Relaxed structures from a DFT study of a free-standing (-111) film of 8 cation layers cut from monoclinic (P21/c) HfO2; with 4 H2O taken up on each face per 44 Å² cell

They can include metastable forms, forms that only their symmetry keeps from distorting, and reference structures, such as a clean host or a free molecule. Many lattices were held, and may come from another functional. Learned potentials proposed many of the starting structures, and made any amorphous part.

A film (16 H, 32 Hf and 72 O atoms), relaxed in r2SCAN+rVV10:
120
Lattice="6.6928 0 0 3.2212 6.5086 0 0 0 44.2" pbc="T T F"
H 7.498 2.265 6.997
O 7.257 2.187 7.924
H 5.799 1.326 8.304
H 1.239 1.538 8.329
H 4.943 4.195 8.543
O 4.214 4.835 8.587
H 4.692 5.734 8.659
H 3.087 0.722 8.777
O 5.033 0.898 8.766
H 8.487 6.464 8.868
O 2.18 0.553 9.077
H 8.125 3.72 9.105
O 8.33 4.392 9.773
O 5.555 3.464 10.349
O 0.122 0.059 10.627
O 3.342 2.375 10.827
Hf 3.607 4.415 10.757
Hf 5.334 1.496 11.038
Hf 2.035 0.816 11.202
O 7.2 6.436 11.227
Hf 7.01 4.415 11.48
O 7.316 2.268 11.792
O 5.089 5.307 12.008
O 2.292 4.51 12.323
O 5.12 1.851 13.014
O 2.337 1.082 13.379
O 6.819 4.183 13.608
Hf 7.064 1.99 13.907
O 3.391 6.474 14.051
Hf 5.324 5.592 14.176
Hf 8.797 4.913 14.324
O 4.035 4.025 14.464
Hf 3.832 1.998 14.602
O 7.298 6.327 14.906
O 1.866 2.909 15.115
O 5.769 2.111 15.489
O 5.127 6.01 16.161
O 9.036 5.198 16.524
O 3.6 1.781 16.739
Hf 7.067 6.104 17.046
O 6.863 4.077 17.159
Hf 2.107 3.196 17.306
Hf 5.572 2.523 17.478
O 0.818 1.638 17.625
Hf 3.836 6.118 17.742
O 4.078 3.934 18.043
O 5.338 0.518 18.258
O 5.778 6.207 18.634
O 1.905 3.632 19.292
O 5.815 2.812 19.666
O 3.603 5.902 19.882
Hf 3.846 3.718 20.184
O 3.641 1.689 20.29
Hf 5.581 0.808 20.446
Hf 2.353 0.135 20.617
O 7.516 5.761 20.774
Hf 7.31 3.732 20.878
O 0.859 1.549 21.181
O 5.341 4.639 21.396
O 2.559 3.816 21.771
O 5.378 1.25 22.43
O 2.596 0.427 22.804
O 7.078 3.518 23.02
Hf 7.319 1.334 23.322
O 3.643 5.813 23.426
Hf 5.584 4.931 23.583
Hf 2.356 4.258 23.754
O 4.296 3.377 23.911
Hf 4.091 1.348 24.016
O 7.555 5.673 24.319
O 2.121 2.254 24.535
O 6.032 1.434 24.909
O 5.38 5.369 25.567
O 2.598 4.549 25.942
O 3.859 1.132 26.157
Hf 7.322 5.457 26.459
O 7.119 3.428 26.576
Hf 2.365 2.544 26.722
Hf 5.83 1.87 26.894
O 1.075 0.99 27.041
Hf 4.091 5.471 27.154
O 4.337 3.286 27.461
O 8.815 6.378 27.676
O 6.031 5.565 28.039
O 2.169 2.957 28.712
O 6.071 2.158 29.085
O 3.861 5.249 29.294
Hf 4.105 3.07 29.599
O 3.902 1.043 29.736
Hf 5.834 0.154 29.876
Hf 5.835 5.984 30.024
O 7.768 5.101 30.15
Hf 7.566 3.077 30.293
O 1.118 0.884 30.593
O 5.601 3.985 30.821
O 2.817 3.216 31.186
O 5.646 0.557 31.877
O 6.07 6.269 32.193
O 7.314 2.8 32.409
Hf 0.927 0.652 32.72
Hf 5.903 4.251 32.998
O 3.959 5.14 32.973
Hf 2.603 3.572 33.163
Hf 4.331 0.653 33.443
O 4.595 2.693 33.374
O 7.816 5.008 33.573
O 2.383 1.603 33.852
O 6.3 0.675 34.427
H 6.506 1.347 35.095
O 5.757 4.515 35.124
H 2.672 5.113 35.332
O 2.905 4.171 35.434
H 4.851 4.346 35.423
H 6.467 5.842 35.541
O 3.723 0.233 35.614
H 2.994 0.873 35.658
H 6.699 3.529 35.871
H 2.139 3.743 35.897
O 7.373 2.88 36.276
H 7.131 2.802 37.203

A film (16 H, 32 Hf and 72 O atoms), relaxed in r2SCAN+rVV10:
120
Lattice="6.6928 0 0 3.2212 6.5086 0 0 0 44.3" pbc="T T F"
H 1.614 2.565 7.01
O 2.106 2.735 7.816
H 3.421 3.817 8.127
H 2.172 1.852 8.318
O 4.073 4.394 8.592
H 4.874 3.852 8.753
H 4.954 6.412 8.778
H 3.923 0.665 8.908
O 4.916 0.811 8.948
H 8.497 6.417 9.025
O 2.327 0.553 9.174
H 8.234 3.805 9.179
O 8.343 4.443 9.906
O 5.585 3.486 10.418
O 0.161 0.033 10.676
O 3.369 2.356 10.875
Hf 3.614 4.415 10.879
Hf 5.368 1.484 11.096
Hf 2.07 0.813 11.289
O 7.237 6.438 11.439
Hf 7.026 4.415 11.584
O 7.33 2.251 11.862
O 5.1 5.302 12.107
O 2.32 4.456 12.435
O 5.135 1.893 13.085
O 2.343 1.093 13.469
O 6.835 4.184 13.706
Hf 7.074 1.995 13.991
O 3.396 6.475 14.117
Hf 5.337 5.6 14.267
Hf 8.808 4.918 14.428
O 4.053 4.036 14.582
Hf 3.85 2.006 14.679
O 7.308 6.336 14.992
O 1.878 2.912 15.205
O 5.784 2.098 15.575
O 5.134 6.036 16.248
O 9.044 5.209 16.612
O 3.614 1.792 16.826
Hf 7.075 6.118 17.134
O 6.87 4.087 17.233
Hf 2.118 3.203 17.39
Hf 5.582 2.534 17.562
O 0.828 1.651 17.721
Hf 3.845 6.129 17.83
O 4.087 3.946 18.128
O 5.348 0.528 18.345
O 5.787 6.213 18.721
O 1.912 3.647 19.375
O 5.823 2.823 19.75
O 3.612 5.913 19.969
Hf 3.853 3.729 20.269
O 3.649 1.7 20.374
Hf 5.589 0.819 20.532
Hf 2.362 0.145 20.704
O 7.524 5.772 20.862
Hf 7.319 3.742 20.963
O 0.867 1.56 21.266
O 5.349 4.648 21.482
O 2.566 3.825 21.856
O 5.386 1.261 22.515
O 2.603 0.436 22.889
O 7.086 3.527 23.105
Hf 7.326 1.344 23.408
O 3.65 5.823 23.512
Hf 5.591 4.94 23.668
Hf 2.363 4.267 23.839
O 4.303 3.385 23.996
Hf 4.099 1.356 24.102
O 7.562 5.681 24.404
O 2.129 2.262 24.62
O 6.039 1.443 24.995
O 5.388 5.376 25.652
O 2.606 4.556 26.028
O 3.867 1.14 26.243
Hf 7.329 5.464 26.544
O 7.126 3.435 26.662
Hf 2.372 2.551 26.808
Hf 5.837 1.877 26.98
O 1.082 0.996 27.126
Hf 4.099 5.478 27.24
O 4.344 3.292 27.547
O 8.822 6.384 27.762
O 6.038 5.572 28.125
O 2.176 2.96 28.797
O 6.078 2.163 29.171
O 3.868 5.254 29.379
Hf 4.112 3.074 29.685
O 3.909 1.048 29.824
Hf 5.84 0.159 29.963
Hf 5.842 5.989 30.111
O 7.774 5.105 30.234
Hf 7.573 3.081 30.379
O 1.125 0.888 30.68
O 5.608 3.99 30.908
O 2.823 3.223 31.271
O 5.653 0.558 31.964
O 6.076 6.272 32.28
O 7.321 2.803 32.494
Hf 0.934 0.655 32.808
Hf 5.909 4.253 33.086
O 3.966 5.143 33.064
Hf 2.61 3.574 33.249
Hf 4.337 0.655 33.53
O 4.601 2.695 33.457
O 7.823 5.011 33.66
O 2.389 1.606 33.939
O 6.306 0.68 34.514
H 6.513 1.35 35.184
O 5.766 4.509 35.212
H 2.674 5.107 35.426
O 2.91 4.164 35.524
H 4.86 4.339 35.511
H 6.474 5.84 35.628
O 3.727 0.232 35.7
H 2.996 0.87 35.743
H 6.706 3.522 35.958
H 2.145 3.732 35.985
O 7.379 2.872 36.363
H 7.137 2.793 37.29

A film (16 H, 32 Hf and 72 O atoms), relaxed in r2SCAN+rVV10:
120
Lattice="6.6928 0 0 3.2212 6.5086 0 0 0 43.1" pbc="T T F"
H 7.504 2.293 6.999
O 7.262 2.212 7.925
H 5.802 1.352 8.302
H 1.241 1.56 8.329
H 4.948 4.211 8.541
O 4.217 4.849 8.584
H 4.692 5.75 8.657
H 3.086 0.741 8.775
O 5.037 0.919 8.762
H 8.495 6.485 8.859
O 2.18 0.571 9.074
H 8.125 3.732 9.103
O 8.332 4.402 9.772
O 5.557 3.476 10.347
O 0.123 0.07 10.625
O 3.344 2.386 10.828
Hf 3.608 4.426 10.755
Hf 5.336 1.507 11.037
Hf 2.037 0.827 11.201
O 7.201 6.447 11.223
Hf 7.012 4.426 11.478
O 7.318 2.279 11.791
O 5.091 5.318 12.006
O 2.293 4.523 12.321
O 5.123 1.86 13.013
O 2.338 1.091 13.378
O 6.821 4.193 13.606
Hf 7.066 2 13.906
O 3.393 6.484 14.051
Hf 5.326 5.601 14.175
Hf 8.798 4.923 14.323
O 4.037 4.034 14.462
Hf 3.834 2.007 14.601
O 7.3 6.337 14.905
O 1.868 2.919 15.113
O 5.771 2.122 15.487
O 5.13 6.018 16.16
O 9.038 5.206 16.523
O 3.602 1.79 16.738
Hf 7.069 6.112 17.044
O 6.865 4.086 17.16
Hf 2.109 3.205 17.305
Hf 5.574 2.531 17.477
O 0.82 1.646 17.621
Hf 3.838 6.126 17.74
O 4.08 3.942 18.042
O 5.341 0.526 18.256
O 5.78 6.216 18.632
O 1.907 3.638 19.29
O 5.817 2.819 19.664
O 3.605 5.91 19.88
Hf 3.847 3.725 20.183
O 3.643 1.697 20.289
Hf 5.583 0.815 20.444
Hf 2.355 0.142 20.616
O 7.517 5.768 20.772
Hf 7.312 3.739 20.877
O 0.86 1.555 21.179
O 5.342 4.645 21.394
O 2.56 3.823 21.768
O 5.38 1.256 22.427
O 2.597 0.432 22.802
O 7.079 3.523 23.017
Hf 7.32 1.339 23.32
O 3.644 5.819 23.425
Hf 5.584 4.936 23.582
Hf 2.357 4.264 23.752
O 4.296 3.382 23.908
Hf 4.092 1.353 24.014
O 7.556 5.677 24.317
O 2.122 2.259 24.532
O 6.033 1.439 24.906
O 5.381 5.372 25.565
O 2.599 4.552 25.94
O 3.86 1.136 26.154
Hf 7.323 5.461 26.457
O 7.119 3.432 26.575
Hf 2.366 2.547 26.718
Hf 5.831 1.872 26.891
O 1.075 0.993 27.037
Hf 4.09 5.475 27.153
O 4.338 3.289 27.457
O 8.815 6.38 27.674
O 6.031 5.571 28.037
O 2.17 2.959 28.706
O 6.072 2.159 29.081
O 3.86 5.251 29.291
Hf 4.108 3.072 29.592
O 3.904 1.045 29.734
Hf 5.833 0.156 29.88
Hf 5.836 5.987 30.021
O 7.768 5.104 30.148
Hf 7.567 3.078 30.286
O 1.118 0.885 30.587
O 5.606 3.989 30.81
O 2.818 3.214 31.178
O 5.648 0.558 31.882
O 6.066 6.293 32.199
O 7.316 2.79 32.399
Hf 0.924 0.656 32.713
O 3.973 5.139 32.939
Hf 5.908 4.243 32.991
Hf 2.615 3.589 33.148
O 4.589 2.681 33.356
Hf 4.317 0.648 33.453
O 7.829 5.007 33.515
O 2.355 1.618 33.902
O 6.29 0.634 34.419
O 5.843 4.438 35.097
H 6.423 1.206 35.187
H 1.378 2.23 35.319
H 2.796 5.223 35.28
O 3.009 4.274 35.384
H 4.955 4.281 35.455
H 6.54 5.692 35.509
O 3.83 0.086 35.59
H 6.971 3.277 35.756
H 2.292 3.867 35.929
H 3.197 0.707 35.97
O 7.665 2.661 36.101

A film (16 H, 32 Hf and 72 O atoms), relaxed in r2SCAN+rVV10:
120
Lattice="6.6928 0 0 3.2212 6.5086 0 0 0 44.3" pbc="T T F"
H 1.601 2.551 6.983
O 2.094 2.72 7.788
H 3.41 3.803 8.097
H 2.16 1.837 8.289
O 4.062 4.38 8.562
H 4.862 3.838 8.724
H 4.945 6.396 8.748
H 3.913 0.651 8.88
O 4.906 0.799 8.921
H 8.489 6.406 8.996
O 2.318 0.537 9.144
H 8.223 3.792 9.149
O 8.333 4.431 9.876
O 5.574 3.474 10.388
O 0.15 0.021 10.646
O 3.358 2.344 10.844
Hf 3.603 4.402 10.848
Hf 5.357 1.473 11.066
Hf 2.059 0.801 11.259
O 7.227 6.427 11.411
Hf 7.016 4.403 11.554
O 7.32 2.24 11.831
O 5.09 5.291 12.076
O 2.31 4.442 12.404
O 5.125 1.885 13.055
O 2.333 1.084 13.438
O 6.825 4.174 13.676
Hf 7.065 1.985 13.96
O 3.387 6.465 14.084
Hf 5.327 5.59 14.235
Hf 8.798 4.909 14.396
Hf 3.84 1.997 14.648
O 4.044 4.027 14.554
O 7.298 6.327 14.96
O 1.869 2.903 15.175
O 5.776 2.087 15.544
O 5.125 6.031 16.216
O 9.036 5.203 16.579
O 3.605 1.785 16.795
Hf 7.066 6.111 17.102
O 6.861 4.08 17.198
Hf 2.109 3.197 17.359
Hf 5.573 2.527 17.53
O 0.82 1.645 17.693
Hf 3.836 6.123 17.797
O 4.078 3.94 18.095
O 5.339 0.521 18.313
O 5.779 6.203 18.69
O 1.904 3.647 19.342
O 5.814 2.82 19.716
O 3.603 5.909 19.937
Hf 3.845 3.725 20.236
O 3.639 1.696 20.335
Hf 5.58 0.815 20.498
Hf 2.352 0.143 20.671
O 7.516 5.77 20.834
Hf 7.31 3.739 20.929
O 0.857 1.557 21.232
O 5.34 4.645 21.448
O 2.558 3.817 21.823
O 5.375 1.266 22.48
O 2.593 0.438 22.855
O 7.076 3.526 23.071
Hf 7.316 1.344 23.374
O 3.639 5.822 23.469
Hf 5.581 4.94 23.632
Hf 2.353 4.268 23.805
O 4.294 3.387 23.969
Hf 4.088 1.358 24.067
O 7.551 5.683 24.366
O 2.119 2.263 24.587
O 6.03 1.436 24.961
O 5.375 5.39 25.613
O 2.594 4.562 25.991
O 3.855 1.144 26.209
Hf 7.318 5.469 26.506
O 7.113 3.439 26.61
Hf 2.36 2.556 26.773
Hf 5.824 1.887 26.945
O 1.073 1.003 27.106
Hf 4.088 5.481 27.201
O 4.328 3.299 27.508
O 8.811 6.389 27.724
O 6.029 5.56 28.087
O 2.157 2.998 28.758
O 6.063 2.18 29.128
O 3.855 5.265 29.343
O 3.888 1.057 29.748
Hf 4.092 3.087 29.655
Hf 5.827 0.175 29.907
Hf 5.826 6.002 30.067
O 7.767 5.128 30.22
Hf 7.56 3.099 30.342
O 1.107 0.91 30.627
O 5.599 4.001 30.864
O 2.807 3.198 31.248
O 5.621 0.644 31.898
O 6.062 6.303 32.227
O 7.304 2.845 32.472
Hf 0.915 0.682 32.749
O 3.925 5.167 32.89
Hf 5.872 4.284 33.044
Hf 2.574 3.613 33.236
Hf 4.328 0.683 33.454
O 4.573 2.741 33.46
O 7.782 5.064 33.656
O 2.357 1.612 33.915
O 6.291 0.654 34.427
H 6.401 1.294 35.152
O 5.613 4.551 35.158
H 2.662 5.189 35.306
O 3.025 4.288 35.381
H 4.018 4.436 35.422
H 3.069 1.249 35.579
H 6.206 5.201 35.554
O 3.87 0.707 35.74
H 5.771 3.251 36.012
H 4.522 1.285 36.205
O 5.838 2.368 36.513
H 6.332 2.537 37.317

A film (16 H, 32 Hf and 72 O atoms), relaxed in r2SCAN+rVV10:
120
Lattice="6.6928 0 0 3.2212 6.5086 0 0 0 43.2" pbc="T T F"
H 1.604 2.559 7
O 2.1 2.727 7.804
H 3.418 3.81 8.108
H 2.168 1.843 8.303
O 4.07 4.388 8.571
H 4.871 3.846 8.733
H 4.955 6.401 8.757
H 3.921 0.656 8.89
O 4.914 0.804 8.932
H 8.497 6.411 9.006
O 2.327 0.542 9.153
H 8.231 3.8 9.16
O 8.341 4.439 9.886
O 5.582 3.48 10.398
O 0.158 0.028 10.656
O 3.366 2.351 10.853
Hf 3.611 4.409 10.858
Hf 5.365 1.479 11.076
Hf 2.068 0.808 11.269
O 7.235 6.433 11.423
Hf 7.024 4.41 11.563
O 7.328 2.247 11.84
O 5.098 5.297 12.085
O 2.318 4.448 12.414
O 5.133 1.892 13.063
O 2.34 1.089 13.447
O 6.833 4.18 13.685
Hf 7.072 1.991 13.969
O 3.394 6.471 14.092
Hf 5.335 5.596 14.244
Hf 8.806 4.915 14.405
O 4.052 4.033 14.564
Hf 3.847 2.003 14.656
O 7.306 6.334 14.968
O 1.877 2.908 15.182
O 5.783 2.092 15.552
O 5.132 6.037 16.224
O 9.043 5.208 16.587
O 3.612 1.79 16.802
Hf 7.074 6.116 17.109
O 6.868 4.085 17.204
Hf 2.117 3.201 17.365
Hf 5.58 2.532 17.537
O 0.828 1.649 17.7
Hf 3.843 6.128 17.805
O 4.086 3.945 18.101
O 5.347 0.526 18.319
O 5.786 6.207 18.696
O 1.911 3.65 19.349
O 5.822 2.824 19.723
O 3.611 5.913 19.943
Hf 3.853 3.729 20.242
O 3.647 1.699 20.342
Hf 5.588 0.819 20.504
Hf 2.36 0.146 20.677
O 7.523 5.773 20.838
Hf 7.318 3.742 20.935
O 0.865 1.56 21.238
O 5.348 4.648 21.454
O 2.566 3.821 21.828
O 5.383 1.266 22.487
O 2.602 0.438 22.86
O 7.085 3.527 23.077
Hf 7.325 1.344 23.38
O 3.647 5.822 23.476
Hf 5.589 4.94 23.637
Hf 2.362 4.267 23.81
O 4.302 3.387 23.971
Hf 4.096 1.358 24.073
O 7.56 5.682 24.372
O 2.128 2.263 24.592
O 6.038 1.438 24.967
O 5.384 5.386 25.619
O 2.603 4.559 25.996
O 3.864 1.142 26.214
Hf 7.328 5.467 26.51
O 7.123 3.436 26.618
Hf 2.369 2.553 26.781
Hf 5.833 1.884 26.95
O 1.081 1 27.109
Hf 4.096 5.478 27.206
O 4.337 3.296 27.515
O 8.82 6.388 27.728
O 6.037 5.555 28.088
O 2.166 2.984 28.768
O 6.074 2.179 29.138
O 3.865 5.261 29.35
Hf 4.104 3.082 29.659
O 3.898 1.051 29.756
Hf 5.832 0.173 29.917
Hf 5.84 5.99 30.068
O 7.776 5.117 30.208
Hf 7.568 3.096 30.353
O 1.123 0.902 30.631
O 5.601 3.994 30.886
O 2.824 3.209 31.251
O 5.632 0.63 31.906
O 6.079 6.26 32.215
O 7.315 2.829 32.481
Hf 0.942 0.675 32.732
O 3.93 5.167 33.014
Hf 5.9 4.289 33.072
Hf 2.594 3.591 33.238
Hf 4.323 0.682 33.478
O 4.626 2.733 33.505
O 7.834 5.036 33.659
O 2.414 1.578 33.826
O 6.324 0.732 34.48
H 9.691 6.373 34.88
O 5.667 4.867 35.131
H 4.758 4.788 35.441
O 2.86 3.713 35.534
H 6.954 2.108 35.606
H 6.449 6.09 35.621
O 3.875 0.38 35.694
H 3.418 2.945 35.728
H 1.93 3.416 35.852
H 6.569 3.601 35.869
O 7.197 2.889 36.144
H 4.63 0.062 36.2

A film (16 H, 32 Hf and 72 O atoms), relaxed in r2SCAN+rVV10:
120
Lattice="6.6928 0 0 3.2212 6.5086 0 0 0 44.4" pbc="T T F"
H 1.611 2.586 7.008
O 2.098 2.758 7.816
H 3.411 3.839 8.131
H 2.162 1.876 8.319
O 4.063 4.415 8.598
H 4.864 3.872 8.757
H 4.943 6.437 8.783
H 3.912 0.686 8.914
O 4.905 0.832 8.954
H 8.487 6.438 9.03
O 2.316 0.578 9.178
H 8.222 3.825 9.183
O 8.333 4.461 9.911
O 5.575 3.504 10.424
O 0.151 0.052 10.681
O 3.359 2.376 10.884
Hf 3.604 4.434 10.884
Hf 5.357 1.503 11.102
Hf 2.06 0.832 11.294
O 7.226 6.457 11.442
Hf 7.017 4.434 11.59
O 7.321 2.27 11.868
O 5.091 5.321 12.112
O 2.309 4.477 12.439
O 5.126 1.906 13.092
O 2.334 1.108 13.475
O 6.826 4.2 13.711
Hf 7.065 2.011 13.997
O 3.389 6.491 14.128
Hf 5.328 5.616 14.272
Hf 8.799 4.933 14.433
O 4.043 4.051 14.583
Hf 3.841 2.021 14.686
O 7.3 6.351 14.999
O 1.87 2.927 15.211
O 5.775 2.118 15.58
O 5.128 6.041 16.255
O 9.037 5.219 16.618
O 3.606 1.803 16.832
Hf 7.068 6.128 17.14
O 6.864 4.098 17.248
Hf 2.111 3.213 17.397
Hf 5.576 2.543 17.569
O 0.821 1.659 17.72
Hf 3.838 6.138 17.837
O 4.081 3.954 18.136
O 5.341 0.537 18.351
O 5.78 6.227 18.727
O 1.908 3.645 19.384
O 5.818 2.827 19.757
O 3.606 5.917 19.975
Hf 3.848 3.733 20.276
O 3.644 1.704 20.389
Hf 5.583 0.822 20.539
Hf 2.357 0.148 20.712
O 7.518 5.773 20.862
Hf 7.314 3.745 20.971
O 0.862 1.561 21.275
O 5.344 4.65 21.489
O 2.56 3.833 21.862
O 5.382 1.251 22.524
O 2.599 0.432 22.898
O 7.081 3.524 23.112
Hf 7.322 1.34 23.415
O 3.647 5.819 23.527
Hf 5.586 4.935 23.677
Hf 2.359 4.262 23.848
O 4.297 3.379 23.996
Hf 4.095 1.351 24.11
O 7.558 5.675 24.414
O 2.124 2.257 24.628
O 6.034 1.443 25.001
O 5.385 5.358 25.662
O 2.602 4.544 26.037
O 3.863 1.128 26.25
Hf 7.325 5.453 26.553
O 7.123 3.425 26.679
Hf 2.368 2.539 26.815
Hf 5.834 1.864 26.989
O 1.077 0.982 27.126
Hf 4.094 5.465 27.25
O 4.341 3.279 27.556
O 8.819 6.371 27.771
O 6.034 5.566 28.133
O 2.174 2.938 28.805
O 6.075 2.144 29.18
O 3.864 5.237 29.388
Hf 4.107 3.056 29.694
O 3.907 1.03 29.84
Hf 5.837 0.14 29.973
Hf 5.839 5.969 30.119
O 7.771 5.087 30.236
Hf 7.569 3.064 30.385
O 1.124 0.87 30.688
O 5.606 3.972 30.914
O 2.816 3.205 31.277
O 5.65 0.526 31.978
O 6.085 6.25 32.295
O 7.311 2.786 32.498
Hf 0.931 0.637 32.809
O 3.971 5.123 33.025
Hf 5.898 4.23 33.097
Hf 2.602 3.559 33.256
O 4.598 2.664 33.449
Hf 4.332 0.632 33.544
O 7.816 4.973 33.701
O 2.379 1.594 33.945
O 6.305 0.653 34.519
H 6.529 1.293 35.208
O 5.61 4.502 35.235
H 2.771 5.098 35.396
O 3.069 4.171 35.462
H 4.096 4.244 35.482
H 6.41 5.8 35.603
O 3.689 0.182 35.691
H 6.175 3.87 35.715
H 2.971 0.831 35.768
H 1.673 3.148 36.176
O 7.54 2.69 36.435
H 7.501 2.762 37.392
